Relaxed point defects in Ag2SnTe2Se (Cmc21)

Each is one defect in a periodic cell, named by the atoms that it adds and removes. Nearby atoms may have rearranged, and its site needn't be the most stable one. Unless it was free, the lattice is the bulk crystal's, which may come from another functional.

One interstitial Pd atom (Ag16PdSe8Sn8Te16, charge +2), relaxed in r2SCAN+rVV10:
49
Lattice="0 -7.6246 7.2447 0 -7.6246 -7.2447 13.4554 0 0" pbc="T T T"
Pd 3.068 -8.384 -5.874
Se 13.415 -10.216 -4.603
Te 8.995 -10.149 -4.551
Se 6.845 -6.374 -4.642
Te 11.204 -6.325 -4.482
Te 2.517 -6.202 -4.506
Te 4.463 -10.041 -4.432
Sn 0.047 -5.128 -3.696
Ag 11.302 -8.928 -3.611
Sn 6.82 -8.788 -3.648
Ag 4.898 -4.961 -3.575
Ag 8.9 -4.992 -3.616
Ag 1.879 -8.828 -3.433
Te 2.225 -1.385 -1.054
Se 13.419 -12.664 -0.972
Se 6.73 -8.802 -0.974
Se 13.414 -5.073 -1.019
Se 6.691 -1.24 -0.961
Te 4.458 -12.764 -0.899
Te 9.007 -12.766 -0.876
Te 11.189 -8.961 -0.874
Te 4.461 -5.177 -0.894
Te 9.025 -5.149 -0.887
Te 11.185 -1.31 -0.875
Te 2.296 -8.982 -0.795
Ag 2.037 -13.951 -0.078
Sn 6.74 -14.025 -0.067
Ag 2.06 -6.35 -0.067
Ag 8.826 -2.537 -0.051
Ag 11.329 -13.979 0.037
Ag 4.708 -10.197 -0.004
Ag 8.814 -10.155 -0.044
Sn 13.438 -10.222 -0.015
Sn 6.771 -6.373 -0.002
Ag 4.566 -2.64 0.022
Sn 13.403 -2.642 -0.045
Ag 11.349 -6.379 0.052
Se 0.064 -10.274 2.652
Te 4.49 -10.061 2.724
Te 9.01 -10.042 2.691
Se 6.729 -6.358 2.673
Te 2.258 -6.171 2.669
Te 11.186 -6.378 2.776
Ag 2.141 -8.782 3.388
Ag 11.421 -8.988 3.648
Sn 6.765 -8.813 3.614
Ag 4.611 -5.116 3.625
Ag 8.873 -5.096 3.641
Sn 13.406 -5.033 3.593

One interstitial Pd atom (Ag16PdSe8Sn8Te16), loosely relaxed in r2SCAN+rVV10:
49
Lattice="0 -7.6246 7.2447 0 -7.6246 -7.2447 13.4554 0 0" pbc="T T T"
Se 13.44 -10.198 -4.6
Te 8.934 -10.067 -4.532
Te 4.449 -9.948 -4.532
Te 11.226 -6.302 -4.479
Te 2.362 -6.302 -4.434
Se 6.743 -6.318 -4.448
Sn 0.045 -5.02 -3.706
Ag 8.92 -4.957 -3.671
Ag 11.3 -8.923 -3.618
Sn 6.716 -8.763 -3.595
Ag 2.06 -8.936 -3.54
Ag 4.642 -5.007 -3.233
Te 4.375 -12.856 -1.331
Se 13.442 -5.078 -1.029
Se 6.818 -1.266 -1.016
Se 13.453 -12.729 -0.945
Te 11.182 -8.984 -0.88
Se 6.578 -8.942 -0.927
Te 8.986 -5.277 -0.935
Te 11.197 -1.41 -0.861
Te 2.236 -1.323 -0.89
Te 9.007 -12.796 -0.825
Te 2.322 -9.127 -0.831
Te 4.43 -5.122 -0.568
Sn 6.679 -14.03 -0.206
Ag 8.775 -10.15 -0.064
Ag 2.026 -6.514 -0.103
Ag 11.351 -14.063 0.032
Sn 13.436 -10.264 -0.045
Sn 6.725 -6.491 -0.033
Ag 11.36 -6.381 0.037
Sn 0.02 -2.653 -0.032
Ag 8.871 -2.694 -0.024
Ag 4.647 -2.383 -0.029
Ag 2.168 -13.953 0.056
Ag 4.629 -10.564 0.169
Pd 4.777 -13.329 1.314
Se 13.424 -10.196 2.623
Se 6.813 -6.387 2.632
Te 9.008 -10.017 2.676
Te 2.186 -6.319 2.651
Te 4.447 -10.11 2.846
Te 11.198 -6.262 2.767
Ag 4.584 -5.016 3.073
Ag 2.058 -8.88 3.623
Sn 6.738 -8.83 3.58
Sn 0.005 -5.012 3.622
Ag 11.35 -8.863 3.657
Ag 8.883 -5.014 3.687

One interstitial Pd atom (Ag16PdSe8Sn8Te16, charge +1, atomic moments summing to 0.7 μB), relaxed in r2SCAN+rVV10:
49
Lattice="0 -7.6246 7.2447 0 -7.6246 -7.2447 13.4554 0 0" pbc="T T T"
Pd 3.063 -8.411 -5.889
Se 13.415 -10.206 -4.609
Se 6.847 -6.362 -4.646
Te 8.996 -10.124 -4.54
Te 11.223 -6.301 -4.484
Te 2.482 -6.228 -4.482
Te 4.492 -10.059 -4.441
Sn 6.806 -8.777 -3.658
Sn 0.063 -5.094 -3.701
Ag 11.311 -8.908 -3.612
Ag 4.871 -4.986 -3.576
Ag 8.915 -4.995 -3.619
Ag 1.908 -8.856 -3.432
Te 2.215 -1.409 -1.066
Se 13.417 -12.675 -0.977
Se 6.738 -8.819 -0.986
Se 13.398 -5.072 -1.024
Se 6.706 -1.245 -0.981
Te 4.461 -12.768 -0.875
Te 8.99 -12.771 -0.879
Te 11.193 -8.965 -0.877
Te 4.463 -5.196 -0.885
Te 9.016 -5.145 -0.888
Te 11.187 -1.322 -0.869
Te 2.286 -8.991 -0.786
Sn 6.733 -14.041 -0.063
Ag 2.04 -13.946 -0.058
Ag 2.046 -6.346 -0.067
Ag 11.317 -13.98 0.033
Ag 4.704 -10.187 0.011
Ag 8.823 -10.158 -0.036
Sn 13.435 -10.233 -0.018
Sn 6.764 -6.393 -0.013
Ag 4.6 -2.643 -0.001
Sn 13.412 -2.644 -0.047
Ag 8.828 -2.535 -0.034
Ag 11.334 -6.38 0.051
Se 0.04 -10.241 2.642
Te 4.502 -10.063 2.741
Te 9.007 -10.039 2.697
Se 6.737 -6.349 2.66
Te 2.257 -6.163 2.67
Te 11.198 -6.352 2.78
Ag 2.143 -8.781 3.385
Sn 6.764 -8.798 3.6
Ag 4.614 -5.125 3.65
Ag 8.875 -5.087 3.635
Sn 13.419 -5.017 3.592
Ag 11.401 -8.967 3.655
